Relaxed structures: R-3m Sb2Te2Se(0001) on P42/nmc ZrO2(101)

3 cells of Sb2Te2Se(0001) on 2 of ZrO2(101), with [1-100] along [010]; the film is strained by +0.4% and −1.1% in the plane and +0.7% along its normal. The learned potential PET-MAD placed the film on the substrate, for up to three pairs of terminations. DFT then relaxed up to 6 Å on each side of the interface, with the rest of the substrate held and the rest of the film rigid, and the same atoms of each slab alone.

The interface (56 O, 18 Sb, 9 Se, 18 Te and 28 Zr atoms), relaxed in r2SCAN+rVV10:
129
Lattice="-7.1917 0 0 -3.5958 -6.3232 0 0 0 64" pbc="T T F"
O -5.413 -0.567 7.138
O -1.818 -0.567 7.138
O -7.19 -4.065 7.354
O -3.594 -4.065 7.354
Zr -8.994 -5.008 7.968
Zr -5.399 -5.008 7.968
Zr -7.173 -1.747 8.085
Zr -3.577 -1.747 8.085
O -5.387 -2.622 8.657
O -1.791 -2.622 8.657
O -7.2 -6.211 8.916
O -3.604 -6.211 8.916
O -8.995 -4.787 10.052
O -5.399 -4.787 10.052
O -7.187 -2.025 10.32
O -3.591 -2.025 10.32
Zr -5.392 -2.908 10.913
Zr -1.796 -2.908 10.913
Zr -7.19 -6.034 10.967
Zr -3.594 -6.034 10.967
O -5.393 -0.58 11.539
O -1.797 -0.58 11.539
O -7.193 -4.152 11.819
O -3.597 -4.152 11.819
O -5.394 -2.713 13.002
O -1.798 -2.713 13.002
O -7.192 -6.301 13.297
O -3.596 -6.301 13.297
Zr -7.192 -3.995 13.889
Zr -3.596 -3.995 13.889
Zr -5.394 -0.834 13.889
Zr -1.798 -0.834 13.889
O -8.99 -4.852 14.481
O -5.394 -4.852 14.481
O -7.192 -2.117 14.776
O -3.596 -2.117 14.776
O -5.394 -0.668 15.96
O -1.798 -0.668 15.96
O -7.192 -4.256 16.255
O -3.596 -4.256 16.255
Zr -8.99 -5.112 16.847
Zr -5.394 -5.112 16.847
Zr -7.192 -1.951 16.847
Zr -3.596 -1.951 16.847
O -5.394 -2.807 17.439
O -1.798 -2.807 17.439
O -7.192 -0.072 17.734
O -3.596 -0.072 17.734
O -8.99 -4.946 18.918
O -5.394 -4.946 18.918
O -7.192 -2.211 19.213
O -3.596 -2.211 19.213
Zr -7.192 -6.229 19.805
Zr -3.596 -6.229 19.805
Zr -5.394 -3.067 19.805
Zr -1.798 -3.067 19.805
O -5.394 -0.762 20.397
O -1.798 -0.762 20.397
O -7.192 -4.35 20.692
O -3.596 -4.35 20.692
O -5.392 -2.915 21.877
O -1.765 -2.909 21.881
O -7.192 -0.169 22.16
O -3.613 -0.137 22.159
Zr -1.816 -1.017 22.711
Zr -7.207 -4.174 22.787
Zr -3.647 -4.156 22.77
Zr -5.397 -1.029 22.759
O -5.411 -5.067 23.357
O -9.035 -5.018 23.397
O -3.593 -2.268 23.608
O -7.113 -2.293 23.669
O -1.766 -0.895 24.755
O -5.293 -0.813 24.822
O -7.209 -4.499 25.069
O -3.669 -4.378 25.051
Zr -9.12 -5.22 25.599
Zr -5.463 -5.403 25.67
Zr -7.165 -2.072 25.722
Zr -3.6 -2.063 25.698
O -1.795 -3.062 26.286
O -5.413 -2.938 26.36
O -7.162 -0.161 26.511
O -3.333 -0.274 26.646
Te -5.045 -4.309 29.348
Te -1.428 -2.128 29.392
Te -5.083 -0.015 29.356
Sb -7.469 -4.261 31.09
Sb -3.859 -2.14 31.134
Sb -0.26 -0.033 31.078
Se -2.677 -4.219 32.887
Se -6.255 -2.169 32.911
Se -2.716 -0.078 32.898
Sb -5.1 -4.261 34.689
Sb -1.504 -2.153 34.689
Sb -5.1 -0.045 34.689
Te -7.505 -4.263 36.432
Te -3.909 -2.155 36.432
Te -0.314 -0.047 36.432
Te -2.678 -4.26 39.576
Te -6.273 -2.153 39.576
Te -2.678 -0.045 39.576
Sb -5.084 -4.261 41.317
Sb -1.488 -2.153 41.317
Sb -5.084 -0.046 41.317
Se -7.488 -4.261 43.107
Se -3.892 -2.154 43.107
Se -0.296 -0.046 43.107
Sb -2.703 -4.261 44.896
Sb -6.298 -2.153 44.896
Sb -2.703 -0.045 44.896
Te -5.108 -4.263 46.639
Te -1.512 -2.155 46.639
Te -5.108 -0.047 46.639
Te -7.472 -4.26 49.783
Te -3.876 -2.153 49.783
Te -0.28 -0.045 49.783
Sb -2.687 -4.261 51.524
Sb -6.283 -2.153 51.524
Sb -2.687 -0.046 51.524
Se -5.098 -4.26 53.325
Se -1.503 -2.152 53.325
Se -5.098 -0.044 53.325
Sb -7.514 -4.26 55.127
Sb -3.918 -2.153 55.127
Sb -0.322 -0.045 55.127
Te -2.731 -4.265 56.858
Te -6.327 -2.157 56.858
Te -2.731 -0.05 56.858

The strained slab of R-3m Sb2Te2Se(0001) alone (18 Sb, 9 Se and 18 Te atoms), relaxed in r2SCAN+rVV10:
45
Lattice="-7.1917 0 0 -3.5958 -6.3232 0 0 0 40.96" pbc="T T F"
Te -5.088 -4.289 6.729
Te -1.492 -2.181 6.729
Te -5.088 -0.074 6.729
Sb -7.497 -4.288 8.459
Sb -3.901 -2.18 8.459
Sb -0.306 -0.072 8.459
Se -2.717 -4.288 10.264
Se -6.313 -2.18 10.264
Se -2.717 -0.073 10.264
Sb -5.136 -4.289 12.062
Sb -1.54 -2.182 12.062
Sb -5.136 -0.074 12.062
Te -7.542 -4.291 13.805
Te -3.946 -2.184 13.805
Te -0.35 -0.076 13.805
Te -2.714 -4.289 16.949
Te -6.31 -2.181 16.949
Te -2.714 -0.074 16.949
Sb -5.12 -4.29 18.69
Sb -1.525 -2.182 18.69
Sb -5.12 -0.074 18.69
Se -7.524 -4.29 20.48
Se -3.929 -2.182 20.48
Se -0.333 -0.075 20.48
Sb -2.739 -4.289 22.27
Sb -6.335 -2.182 22.27
Sb -2.739 -0.074 22.27
Te -5.144 -4.291 24.012
Te -1.549 -2.184 24.012
Te -5.144 -0.076 24.012
Te -7.508 -4.289 27.157
Te -3.912 -2.181 27.157
Te -0.317 -0.074 27.157
Sb -2.723 -4.29 28.897
Sb -6.319 -2.182 28.897
Sb -2.723 -0.074 28.897
Se -5.135 -4.288 30.698
Se -1.539 -2.181 30.698
Se -5.135 -0.073 30.698
Sb -7.55 -4.289 32.5
Sb -3.954 -2.181 32.5
Sb -0.359 -0.074 32.5
Te -2.767 -4.294 34.231
Te -6.363 -2.186 34.231
Te -2.767 -0.078 34.231
